Relaxed point defects in V5GeSi2 (I4/mcm)

Each is one defect in a periodic cell, named by the atoms that it adds and removes. Nearby atoms may have rearranged, and its site needn't be the most stable one. Unless it was free, the lattice is the bulk crystal's, which may come from another functional.

One V vacancy (Ge10Si20V49), relaxed in PBEsol:
79
Lattice="0 0 -10.9864 9.2507 3.0836 5.4932 3.0836 -9.2507 -5.4932" pbc="T T T"
V 5.2 -8.209 -14.77
V 4.102 -7.175 -12.63
V 2.059 -5.153 -12.632
Si 5.349 -8.43 -10.986
Si 8.462 -6.96 -10.986
V 6.171 -6.165 -10.986
Si 10.305 -5.433 -10.986
Si 3.899 -5.32 -10.986
Si 6.998 -3.909 -10.986
V 3.058 -3.032 -10.986
V 8.294 -5.14 -9.36
V 4.04 -1.027 -9.36
V 4.102 -7.175 -9.343
V 2.059 -5.153 -9.341
V 5.165 -4.094 -9.337
V 11.293 -4.051 -9.276
V 1.041 -2.117 -9.276
V 7.169 -2.073 -9.337
Ge 6.194 -6.147 -8.257
Ge 6.141 -0.02 -8.257
Ge 3.104 -3.11 -8.222
Ge 9.23 -3.057 -8.222
Ge 0 0 -8.249
V 5.2 -8.209 -7.203
V 8.237 -7.191 -7.139
V 4.111 -5.211 -7.12
V 10.258 -5.149 -7.137
V 7.177 -4.085 -7.143
V 5.157 -2.082 -7.143
V 2.076 -1.019 -7.137
V 8.223 -0.957 -7.12
V 4.097 1.024 -7.139
Si 3.818 -7.222 -5.493
V 6.116 -6.193 -5.493
Si 2.29 -5.379 -5.493
Si 8.403 -5.352 -5.493
Si 5.342 -3.914 -5.493
Si 11.513 -3.902 -5.493
V 3.086 -3.088 -5.493
V 9.248 -3.08 -5.493
Si 0.821 -2.265 -5.493
Si 6.992 -2.253 -5.493
Si 3.931 -0.815 -5.493
Si 10.044 -0.789 -5.493
V 0 0 -5.493
V 6.218 0.026 -5.493
Si 8.516 1.055 -5.493
V 4.111 -5.211 -3.867
V 8.223 -0.957 -3.867
V 8.237 -7.191 -3.848
V 10.258 -5.149 -3.85
V 7.177 -4.085 -3.843
V 5.157 -2.082 -3.843
V 2.076 -1.019 -3.85
V 4.097 1.024 -3.848
V 7.134 2.042 -3.783
Ge 3.104 -3.11 -2.764
Ge 9.23 -3.057 -2.764
Ge 6.194 -6.147 -2.729
Ge 0 0 -2.737
Ge 6.141 -0.02 -2.729
V 11.293 -4.051 -1.71
V 1.041 -2.117 -1.71
V 8.294 -5.14 -1.626
V 5.165 -4.094 -1.65
V 7.169 -2.073 -1.65
V 4.04 -1.027 -1.626
V 10.275 -1.014 -1.645
V 8.232 1.008 -1.643
V 9.276 -3.135 0
Si 5.336 -2.259 0
Si 8.435 -0.847 0
Si 2.029 -0.734 0
V 6.163 -0.003 0
Si 3.872 0.793 0
Si 6.985 2.263 0
V 10.275 -1.014 1.645
V 8.232 1.008 1.643
V 7.134 2.042 3.783

One Ge vacancy (Ge9Si20V50), relaxed in PBEsol:
79
Lattice="0 0 -10.9864 9.2507 3.0836 5.4932 3.0836 -9.2507 -5.4932" pbc="T T T"
V 5.101 -8.299 -14.747
V 4.04 -7.232 -12.714
V 2.047 -5.132 -12.621
Si 5.322 -8.418 -11.018
V 6.182 -6.172 -10.99
Si 3.914 -5.372 -11.017
Si 10.096 -5.326 -10.951
Si 6.991 -3.907 -10.989
V 3.089 -3.095 -10.978
Si 8.457 -6.988 -10.945
V 4.089 -7.181 -9.338
V 2.089 -5.171 -9.34
V 8.228 -5.136 -9.33
V 5.145 -4.101 -9.34
V 11.382 -4.15 -9.254
V 7.189 -2.066 -9.34
V 0.952 -2.017 -9.254
V 4.106 -1.031 -9.33
Ge 6.163 -6.174 -8.238
Ge 3.071 -3.083 -8.237
Ge 9.263 -3.084 -8.237
Ge 6.171 0.006 -8.238
V 10.315 -5.211 -7.221
V 7.175 -4.089 -7.151
V 5.159 -2.078 -7.151
V 2.019 -0.956 -7.221
V 5.154 -8.249 -7.135
V 8.216 -7.204 -7.128
V 4.083 -5.165 -7.137
V 8.251 -1.002 -7.137
V 4.119 1.037 -7.128
Si 3.924 -7.012 -5.458
V 6.179 -6.162 -5.485
Si 2.263 -5.374 -5.452
Si 8.455 -5.337 -5.523
Si 5.344 -3.907 -5.496
Si 11.501 -3.929 -5.525
V 3.078 -3.099 -5.497
V 9.256 -3.068 -5.497
Si 6.99 -2.26 -5.496
Si 0.833 -2.239 -5.525
Si 3.879 -0.83 -5.523
Si 10.072 -0.793 -5.452
V 0 0 -5.46
V 6.155 -0.005 -5.485
Si 8.41 0.845 -5.458
V 8.254 -7.162 -3.847
V 10.265 -5.162 -3.845
V 4.115 -5.145 -3.837
V 7.185 -4.106 -3.847
V 5.15 -2.061 -3.847
V 2.07 -1.005 -3.845
V 8.219 -1.022 -3.837
V 4.08 0.995 -3.847
V 7.233 2.132 -3.76
Ge 6.166 -6.179 -2.744
Ge 3.077 -3.08 -2.745
Ge 9.257 -3.088 -2.745
Ge 0 0 -2.744
Ge 6.168 0.012 -2.744
V 5.161 -4.092 -1.658
V 7.173 -2.075 -1.658
V 8.294 1.064 -1.728
V 8.249 -5.168 -1.644
V 11.332 -4.096 -1.642
V 1.002 -2.071 -1.642
V 4.086 -1 -1.644
V 10.288 -1.035 -1.634
V 9.246 -3.072 0.008
Si 5.344 -2.26 -0.003
Si 2.238 -0.841 0.036
Si 8.42 -0.795 -0.03
V 0 0 -0.028
V 6.152 0.005 -0.004
Si 3.877 0.821 0.041
Si 7.012 2.251 -0.032
V 10.246 -0.996 1.646
V 8.245 1.014 1.648
V 7.18 2.082 3.852

One Si vacancy (Ge10Si19V50), relaxed in PBEsol:
79
Lattice="0 0 -10.9864 9.2507 3.0836 5.4932 3.0836 -9.2507 -5.4932" pbc="T T T"
V 5.147 -8.239 -14.828
V 4.096 -7.178 -12.637
V 2.074 -5.153 -12.644
Si 5.353 -8.431 -10.986
Si 8.431 -7 -10.986
V 6.173 -6.169 -10.986
Si 3.92 -5.329 -10.986
Si 10.075 -5.339 -10.986
Si 6.992 -3.907 -10.986
V 3.078 -3.079 -10.986
V 4.096 -7.178 -9.336
V 2.074 -5.153 -9.329
V 8.234 -5.161 -9.333
V 5.169 -4.083 -9.303
V 11.329 -4.082 -9.336
V 1.012 -2.073 -9.335
V 7.181 -2.069 -9.341
V 4.095 -1.001 -9.337
Ge 6.162 -6.169 -8.228
Ge 12.331 -6.164 -8.24
Ge 3.087 -3.083 -8.231
Ge 9.24 -3.084 -8.232
Ge 6.175 -0.007 -8.234
V 8.248 -7.177 -7.15
V 7.153 -4.096 -7.167
V 5.157 -2.094 -7.167
V 5.147 -8.239 -7.145
V 4.143 -5.105 -7.106
V 10.259 -5.15 -7.14
V 2.078 -1.001 -7.149
V 8.206 -1.046 -7.099
V 4.099 1.009 -7.148
V 3.087 -9.243 -5.493
Si 3.917 -6.968 -5.493
V 6.124 -6.064 -5.493
Si 2.282 -5.328 -5.493
Si 8.402 -5.328 -5.493
Si 11.509 -3.9 -5.493
V 3.188 -3.122 -5.493
V 9.226 -3.075 -5.493
Si 6.856 -2.395 -5.493
Si 0.871 -2.274 -5.493
Si 3.927 -0.845 -5.493
Si 10.07 -0.829 -5.493
V 0.006 -0.005 -5.493
V 6.181 -0.026 -5.493
Si 8.427 0.822 -5.493
V 4.143 -5.105 -3.88
V 8.206 -1.046 -3.887
V 8.248 -7.177 -3.836
V 10.259 -5.15 -3.846
V 7.153 -4.096 -3.82
V 5.157 -2.094 -3.82
V 2.078 -1.001 -3.837
V 4.099 1.009 -3.839
V 7.179 2.075 -3.842
Ge 6.162 -6.169 -2.758
Ge 3.087 -3.083 -2.756
Ge 9.24 -3.084 -2.754
Ge 6.175 -0.007 -2.753
Ge 12.331 -6.164 -2.747
V 8.234 -5.161 -1.654
V 5.169 -4.083 -1.684
V 11.329 -4.082 -1.65
V 1.012 -2.073 -1.651
V 10.264 -1.02 -1.653
V 7.181 -2.069 -1.645
V 4.095 -1.001 -1.65
V 8.251 1.015 -1.643
V 9.259 -3.076 0
Si 5.339 -2.26 0
Si 2.266 -0.817 0
Si 8.433 -0.815 0
V 6.161 0.007 0
Si 3.892 0.869 0
Si 6.988 2.269 0
V 8.251 1.015 1.643
V 10.264 -1.02 1.653
V 7.179 2.075 3.842
